Relaxed crystal structures

TbScNi2Sb2 (P-4m2), relaxed in r2SCAN:
{"group": "P-4m2", "cell": {"a": 4.393, "c": 6.217}, "sites": [["Tb", "1a", 0, 0, 0], ["Sc", "1c", 0.5, 0.5, 0.5], ["Sb", "1b", 0.5, 0.5, 0], ["Sb", "1d", 0, 0, 0.5], ["Ni", "2g", 0, 0.5, 0.2613]]}

TbSc2Ni3Sb3 (I-4m2), relaxed in r2SCAN:
{"group": "I-4m2", "cell": {"a": 4.363, "c": 18.473}, "sites": [["Tb", "2a", 0, 0, 0], ["Sc", "4e", 0, 0, 0.3332], ["Sb", "2b", 0, 0, 0.5], ["Sb", "4e", 0, 0, 0.1697], ["Ni", "4f", 0, 0.5, 0.088], ["Ni", "2d", 0, 0.5, 0.75]]}

TbSc2Ni3Sb3 (I-4m2), relaxed in PBEsol:
{"group": "I-4m2", "cell": {"a": 4.329, "c": 18.331}, "sites": [["Tb", "2a", 0, 0, 0], ["Sc", "4e", 0, 0, 0.3333], ["Sb", "2b", 0, 0, 0.5], ["Sb", "4e", 0, 0, 0.1698], ["Ni", "4f", 0, 0.5, 0.0879], ["Ni", "2d", 0, 0.5, 0.75]]}

Tb2Ni2B2C2H (Pm), no spin, relaxed in r2SCAN:
{"group": "Pm", "cell": {"a": 3.604, "b": 3.642, "c": 7.496, "beta": 91.79}, "sites": [["Tb", "1a", 0, 0, 0.167], ["Tb", "1b", 0.5388, 0.5, 0.8158], ["Ni", "1a", 0.5159, 0, 0.4937], ["Ni", "1b", 0.0164, 0.5, 0.4893], ["B", "1a", 0.0253, 0, 0.628], ["B", "1b", 0.5066, 0.5, 0.3479], ["C", "1a", 0.0158, 0, 0.8336], ["C", "1b", 0.5077, 0.5, 0.1479], ["H", "1a", 0.2825, 0, 0.9177]]}

TbNi2B6 (Immm), relaxed in r2SCAN:
{"group": "Immm", "cell": {"a": 6.245, "b": 8.239, "c": 3.146}, "sites": [["Tb", "2a", 0, 0, 0], ["Ni", "4h", 0, 0.344, 0.5], ["B", "4f", 0.1514, 0.5, 0], ["B", "8n", 0.2375, 0.3053, 0]]}

TbNi2B6 (Immm), relaxed in PBEsol:
{"group": "Immm", "cell": {"a": 6.158, "b": 8.236, "c": 3.145}, "sites": [["Tb", "2a", 0, 0, 0], ["Ni", "4h", 0, 0.3448, 0.5], ["B", "4f", 0.1511, 0.5, 0], ["B", "8n", 0.2369, 0.3048, 0]]}

TbNi2BeB5 (Imm2), relaxed in r2SCAN:
{"group": "Imm2", "cell": {"a": 3.118, "b": 8.379, "c": 6.449}, "sites": [["Tb", "2a", 0, 0, 0], ["Ni", "4d", 0, 0.1624, 0.4818], ["B", "2b", 0, 0.5, 0.1492], ["Be", "2b", 0, 0.5, 0.8519], ["B", "4d", 0, 0.3072, 0.2211], ["B", "4d", 0, 0.2939, 0.7464]]}

TbNi2B5C (Imm2), relaxed in r2SCAN:
{"group": "Imm2", "cell": {"a": 3.183, "b": 7.991, "c": 6.305}, "sites": [["Tb", "2a", 0, 0, 0], ["Ni", "4d", 0, 0.1667, 0.5313], ["B", "2b", 0, 0.5, 0.1567], ["C", "2b", 0, 0.5, 0.8647], ["B", "4d", 0, 0.3, 0.2552], ["B", "4d", 0, 0.3151, 0.7936]]}

TbSc2Ni3Sb3 (Imm2), relaxed in r2SCAN:
{"group": "Imm2", "cell": {"a": 13.075, "b": 4.352, "c": 6.172}, "sites": [["Tb", "2a", 0, 0, 0], ["Sc", "4c", 0.3343, 0, 0.0037], ["Sb", "2a", 0, 0, 0.4988], ["Sb", "4c", 0.329, 0, 0.5054], ["Ni", "2b", 0, 0.5, 0.7402], ["Ni", "4c", 0.17, 0, 0.2568]]}

TbNi2B6 (Cmmm), relaxed in r2SCAN:
{"group": "Cmmm", "cell": {"a": 4.441, "b": 11.261, "c": 3.263}, "sites": [["Tb", "2a", 0, 0, 0], ["Ni", "4i", 0, 0.2966, 0], ["B", "4j", 0, 0.4237, 0.5], ["B", "8q", 0.1921, 0.1729, 0.5]]}

TbNi2B5C (Amm2), relaxed in PBEsol:
{"group": "Amm2", "cell": {"a": 3.348, "b": 4.344, "c": 10.858}, "sites": [["Tb", "2a", 0, 0, 0], ["Ni", "2a", 0, 0, 0.3072], ["Ni", "2a", 0, 0, 0.7075], ["B", "2b", 0.5, 0, 0.4358], ["C", "2b", 0.5, 0, 0.5836], ["B", "4e", 0.5, 0.1994, 0.1727], ["B", "4e", 0.5, 0.1957, 0.8336]]}

TbNi2B6 (Cmmm), relaxed in PBEsol:
{"group": "Cmmm", "cell": {"a": 4.43, "b": 11.223, "c": 3.236}, "sites": [["Tb", "2a", 0, 0, 0], ["Ni", "4i", 0, 0.2964, 0], ["B", "4j", 0, 0.4238, 0.5], ["B", "8q", 0.1923, 0.1729, 0.5]]}
